Relaxed structures: Cmcm YSi(010) on Cmcm YGe(010)

1 cell of YSi(010) on 1 of YGe(010), with [001] along [001]; the film is strained by +2.8% and +0.0% in the plane and −0.2% along its normal. The learned potential PET-MAD placed the film on the substrate, for up to three pairs of terminations. DFT then relaxed up to 6 Å on each side of the interface, with the rest of the substrate held and the rest of the film rigid, and the same atoms of each slab alone.

The interface (6 Ge, 6 Si and 12 Y atoms), relaxed in r2SCAN+rVV10:
24
Lattice="3.9422 0 0 0 4.2763 0 0 0 43.2" pbc="T T F"
Y 0.978 0.006 6.989
Ge 2.949 2.143 7.427
Ge 0.981 2.14 9.28
Y 2.953 0.001 9.864
Y 0.986 2.138 12.241
Ge 2.957 0 12.816
Ge 0.986 0 14.625
Y 2.957 2.138 15.2
Y 0.99 4.275 17.577
Ge 2.962 2.136 18.142
Ge 0.992 2.136 19.964
Y 2.964 4.274 20.552
Y 0.994 2.134 22.902
Si 2.966 4.272 23.547
Si 0.994 4.272 25.168
Y 2.966 2.134 25.841
Y 0.995 4.272 28.141
Si 2.966 2.133 28.81
Si 0.995 2.133 30.405
Y 2.966 4.271 31.075
Y 0.992 2.133 33.374
Si 2.961 4.274 34.076
Si 0.989 4.276 35.641
Y 2.958 2.139 36.227

The slab of Cmcm YGe(010) alone (6 Ge and 6 Y atoms), relaxed in r2SCAN+rVV10:
12
Lattice="3.9422 0 0 0 4.2763 0 0 0 26.88" pbc="T T F"
Y 0.978 0.006 6.706
Ge 2.949 2.143 7.144
Ge 0.981 2.14 8.997
Y 2.953 0.001 9.581
Y 0.986 2.138 11.958
Ge 2.957 0 12.533
Ge 0.986 0 14.341
Y 2.957 2.138 14.916
Y 0.986 0 17.313
Ge 2.957 2.138 17.868
Ge 0.985 2.138 19.764
Y 2.957 0 20.157

The strained slab of Cmcm YSi(010) alone (6 Si and 6 Y atoms), relaxed in r2SCAN+rVV10:
12
Lattice="3.9422 0 0 0 4.2763 0 0 0 26.88" pbc="T T F"
Y 1 2.131 6.81
Si 2.971 4.269 7.355
Si 0.999 4.269 8.992
Y 2.971 2.131 9.658
Y 0.999 4.269 11.973
Si 2.97 2.13 12.643
Si 0.998 2.131 14.238
Y 2.969 4.269 14.908
Y 0.995 2.13 17.207
Si 2.965 4.271 17.909
Si 0.992 4.273 19.474
Y 2.962 2.136 20.06

The interface (6 Ge, 6 Si and 12 Y atoms), relaxed in r2SCAN+rVV10:
24
Lattice="3.9422 0 0 0 4.2763 0 0 0 43.2" pbc="T T F"
Ge 0.979 4.275 6.615
Y 2.95 2.137 6.844
Y 0.985 4.274 9.435
Ge 2.956 2.138 10.054
Ge 0.986 2.138 11.825
Y 2.957 0 12.4
Y 0.986 2.138 14.784
Ge 2.957 0 15.359
Ge 0.985 0 17.169
Y 2.956 2.138 17.735
Y 0.978 0.001 20.534
Ge 2.948 2.139 20.503
Y 2.95 2.138 23.273
Si 0.978 0 23.93
Si 2.949 0 25.523
Y 0.978 2.138 26.21
Y 2.948 0 28.505
Si 0.977 2.138 29.175
Si 2.948 2.138 30.77
Y 0.977 0 31.44
Y 2.945 2.138 33.739
Si 0.972 0.002 34.441
Si 2.942 0.004 36.006
Y 0.969 2.143 36.592

The slab of Cmcm YGe(010) alone (6 Ge and 6 Y atoms), relaxed in r2SCAN+rVV10:
12
Lattice="3.9422 0 0 0 4.2763 0 0 0 28" pbc="T T F"
Ge 0.979 4.275 7.018
Y 2.95 2.137 7.247
Y 0.985 4.274 9.838
Ge 2.956 2.138 10.457
Ge 0.986 2.138 12.228
Y 2.957 0 12.802
Y 0.986 2.138 15.186
Ge 2.957 0 15.761
Ge 0.985 0 17.53
Y 2.957 2.138 18.178
Y 0.981 0 20.78
Ge 2.952 2.139 20.97
